Relaxed structures: P63/mmc Tc(0001) on P3121 BiPO4(10-10)

14 cells of Tc(0001) on 2 of BiPO4(10-10), with [5-4-10] along [1-210]; the film is strained by +2.9% and −3.9% in the plane and +0.6% along its normal. The learned potential PET-MAD placed the film on the substrate, for up to three pairs of terminations. DFT then relaxed up to 6 Å on each side of the interface, with the rest of the substrate held and the rest of the film rigid, and the same atoms of each slab alone.

The interface (Bi18O72P18Tc84), relaxed in r2SCAN+rVV10:
192
Lattice="0 6.9527 0 -12.8877 0 0 0 0 44.8" pbc="T T F"
O -9.736 1.687 6.985
O -3.292 1.687 6.985
O -7.734 0.032 7.274
O -1.29 0.032 7.274
P -8.601 1.02 7.967
P -2.158 1.02 7.967
Bi -11.418 1.081 8.16
Bi -4.974 1.081 8.16
O -7.662 2.151 8.525
O -1.218 2.151 8.525
O -9.681 4.658 9.024
O -3.237 4.658 9.024
O -9.541 0.531 9.148
O -3.097 0.531 9.148
O -11.636 2.928 9.253
O -5.192 2.928 9.253
Bi -7.643 3.725 9.993
Bi -1.199 3.725 9.993
P -10.609 3.914 9.995
P -4.165 3.914 9.995
O -9.613 3.066 10.87
O -3.17 3.066 10.87
O -11.534 4.788 10.861
O -5.09 4.788 10.861
O -7.265 1.937 11.355
O -0.821 1.937 11.355
O -7.555 4.829 12.211
O -1.111 4.829 12.211
O -12.072 0.257 12.291
O -5.628 0.257 12.291
P -6.444 1.528 12.598
P 0 1.528 12.598
Bi -9.666 1.666 12.839
Bi -3.222 1.666 12.839
O -11.86 2.611 12.973
O -5.416 2.611 12.973
O -9.619 6.088 12.954
O -3.176 6.088 12.954
Bi -11.814 5.143 13.088
Bi -5.37 5.143 13.088
P -8.592 5.004 13.328
P -2.148 5.004 13.328
O -9.434 3.75 13.606
O -2.99 3.75 13.606
O -7.471 1.31 13.724
O -1.028 1.31 13.724
O -7.75 5.39 14.553
O -1.306 5.39 14.553
O -9.898 1.289 15.027
O -3.454 1.289 15.027
O -11.767 6.508 15.223
O -5.323 6.508 15.223
Bi -7.518 0.144 15.974
Bi -1.074 0.144 15.974
P -10.74 0.421 15.974
P -4.296 0.421 15.974
O -9.712 6.508 16.725
O -3.268 6.508 16.725
O -11.582 1.289 16.921
O -5.138 1.289 16.921
O -7.286 5.39 17.395
O -0.842 5.39 17.395
O -7.564 1.31 18.224
O -1.12 1.31 18.224
O -12.046 3.75 18.342
O -5.602 3.75 18.342
P -6.444 5.004 18.62
P 0 5.004 18.62
Bi -9.666 5.143 18.86
Bi -3.222 5.143 18.86
O -9.619 2.611 18.975
O -3.176 2.611 18.975
O -11.86 6.088 18.994
O -5.416 6.088 18.994
Bi -11.814 1.666 19.109
Bi -5.37 1.666 19.109
P -8.585 1.538 19.341
P -2.153 1.528 19.34
O -2.969 0.269 19.646
O -9.409 0.281 19.663
O -7.469 4.78 19.76
O -1.022 4.764 19.757
O -7.691 1.993 20.5
O -1.288 1.932 20.566
O -10.057 4.831 20.998
O -5.25 3.041 21.147
O -3.402 4.802 21.058
O -11.764 2.966 21.332
Bi -7.34 3.552 21.97
Bi -1.107 3.557 21.958
P -10.711 3.872 22.02
P -4.276 3.923 22.006
O -3.208 3.017 22.686
O -9.578 3.135 22.73
O -7.019 1.532 22.865
O -5.165 4.678 22.959
O -11.538 4.699 23.062
O -0.86 1.769 23.372
O -11.38 0.827 23.678
Bi -10.064 6.054 24.16
P -12.765 1.053 24.264
P -7.092 1.41 24.362
Bi -3.678 0.915 24.547
O -6.002 0.387 24.84
O -0.475 6.721 24.845
O -8.452 0.865 24.877
O -6.859 2.809 24.971
O -12.571 2.039 25.567
Tc -0.286 6.14 26.895
Tc -5.835 0.188 26.961
Tc -8.607 0.711 26.986
Tc -11.281 1.133 26.999
Tc -1.35 1.655 26.965
Tc -3.954 2.235 26.987
Tc -6.736 2.718 27.031
Tc -9.492 3.192 27.035
Tc -12.28 3.715 26.952
Tc -2.183 4.199 27.026
Tc -10.425 5.643 26.957
Tc -3.059 6.614 27.001
Tc -4.913 4.66 27.057
Tc -7.69 5.171 27.065
Tc -1.533 0.152 29.037
Tc -4.3 0.672 29.031
Tc -12.604 2.163 29.031
Tc -11.691 6.606 29.028
Tc -7.086 1.148 29.052
Tc -9.841 1.645 29.091
Tc -2.453 2.643 29.071
Tc -5.247 3.126 29.116
Tc -8.012 3.636 29.083
Tc -10.779 4.139 29.05
Tc -0.633 4.638 29.053
Tc -3.391 5.119 29.098
Tc -6.152 5.642 29.104
Tc -8.945 6.123 29.07
Tc -11.338 1.22 31.33
Tc -1.192 1.716 31.336
Tc -12.247 3.7 31.349
Tc -3.046 6.692 31.348
Tc -5.802 0.234 31.36
Tc -8.572 0.726 31.358
Tc -3.959 2.212 31.373
Tc -6.735 2.715 31.353
Tc -9.495 3.208 31.367
Tc -2.122 4.202 31.359
Tc -4.885 4.699 31.368
Tc -7.645 5.203 31.366
Tc -10.407 5.688 31.361
Tc -0.295 6.195 31.363
Tc -1.562 0.172 33.477
Tc -4.323 0.668 33.477
Tc -7.085 1.165 33.477
Tc -9.847 1.661 33.477
Tc -12.608 2.158 33.477
Tc -2.482 2.655 33.477
Tc -5.244 3.151 33.477
Tc -8.006 3.648 33.477
Tc -10.767 4.144 33.477
Tc -0.641 4.641 33.477
Tc -3.403 5.138 33.477
Tc -6.164 5.634 33.477
Tc -8.926 6.131 33.477
Tc -11.688 6.628 33.477
Tc -5.829 0.229 35.689
Tc -8.591 0.726 35.689
Tc -11.353 1.222 35.689
Tc -1.226 1.719 35.689
Tc -3.988 2.216 35.689
Tc -6.75 2.712 35.689
Tc -9.512 3.209 35.689
Tc -12.273 3.706 35.689
Tc -2.147 4.202 35.689
Tc -4.909 4.699 35.689
Tc -7.67 5.196 35.689
Tc -10.432 5.692 35.689
Tc -0.306 6.189 35.689
Tc -3.068 6.685 35.689
Tc -1.574 0.142 37.801
Tc -4.336 0.639 37.801
Tc -7.098 1.135 37.801
Tc -9.859 1.632 37.801
Tc -12.621 2.129 37.801
Tc -2.495 2.625 37.801
Tc -5.257 3.122 37.801
Tc -8.018 3.619 37.801
Tc -10.78 4.115 37.801
Tc -0.654 4.612 37.801
Tc -3.416 5.108 37.801
Tc -6.177 5.605 37.801
Tc -8.939 6.102 37.801
Tc -11.701 6.598 37.801

The strained slab of P63/mmc Tc(0001) alone (Tc84), relaxed in r2SCAN+rVV10:
84
Lattice="0 6.9527 0 -12.8877 0 0 0 0 24" pbc="T T F"
Tc -5.847 0.143 6.619
Tc -8.608 0.639 6.619
Tc -11.37 1.136 6.619
Tc -1.244 1.632 6.619
Tc -4.005 2.129 6.619
Tc -6.767 2.626 6.619
Tc -9.529 3.122 6.619
Tc -12.291 3.619 6.619
Tc -2.164 4.115 6.619
Tc -4.926 4.612 6.619
Tc -7.688 5.109 6.619
Tc -10.45 5.606 6.619
Tc -0.323 6.102 6.619
Tc -3.085 6.599 6.619
Tc -1.576 0.126 8.659
Tc -4.338 0.623 8.659
Tc -7.099 1.119 8.659
Tc -9.861 1.616 8.659
Tc -12.623 2.113 8.659
Tc -2.497 2.609 8.659
Tc -5.258 3.106 8.659
Tc -8.02 3.602 8.659
Tc -10.782 4.099 8.659
Tc -0.655 4.596 8.659
Tc -3.417 5.092 8.659
Tc -6.179 5.589 8.659
Tc -8.94 6.085 8.659
Tc -11.702 6.582 8.659
Tc -5.811 0.19 10.97
Tc -8.573 0.687 10.97
Tc -11.335 1.183 10.97
Tc -1.208 1.68 10.97
Tc -3.97 2.177 10.97
Tc -6.732 2.673 10.97
Tc -9.493 3.17 10.97
Tc -12.255 3.667 10.97
Tc -2.129 4.163 10.97
Tc -4.891 4.66 10.97
Tc -7.652 5.156 10.97
Tc -10.414 5.653 10.97
Tc -0.288 6.15 10.97
Tc -3.05 6.646 10.97
Tc -1.569 0.131 13.085
Tc -4.331 0.627 13.085
Tc -7.093 1.124 13.085
Tc -9.854 1.621 13.085
Tc -12.616 2.117 13.085
Tc -2.49 2.614 13.085
Tc -5.252 3.111 13.085
Tc -8.013 3.607 13.085
Tc -10.775 4.104 13.085
Tc -0.649 4.6 13.085
Tc -3.41 5.097 13.085
Tc -6.172 5.594 13.085
Tc -8.934 6.09 13.085
Tc -11.695 6.587 13.085
Tc -5.837 0.189 15.297
Tc -8.599 0.685 15.297
Tc -11.36 1.182 15.297
Tc -1.234 1.678 15.297
Tc -3.996 2.175 15.297
Tc -6.758 2.672 15.297
Tc -9.519 3.168 15.297
Tc -12.281 3.665 15.297
Tc -2.155 4.162 15.297
Tc -4.916 4.658 15.297
Tc -7.678 5.155 15.297
Tc -10.44 5.651 15.297
Tc -0.314 6.148 15.297
Tc -3.075 6.645 15.297
Tc -1.582 0.102 17.41
Tc -4.344 0.598 17.41
Tc -7.105 1.095 17.41
Tc -9.867 1.591 17.41
Tc -12.629 2.088 17.41
Tc -2.503 2.585 17.41
Tc -5.264 3.081 17.41
Tc -8.026 3.578 17.41
Tc -10.788 4.074 17.41
Tc -0.662 4.571 17.41
Tc -3.423 5.068 17.41
Tc -6.185 5.564 17.41
Tc -8.947 6.061 17.41
Tc -11.708 6.558 17.41
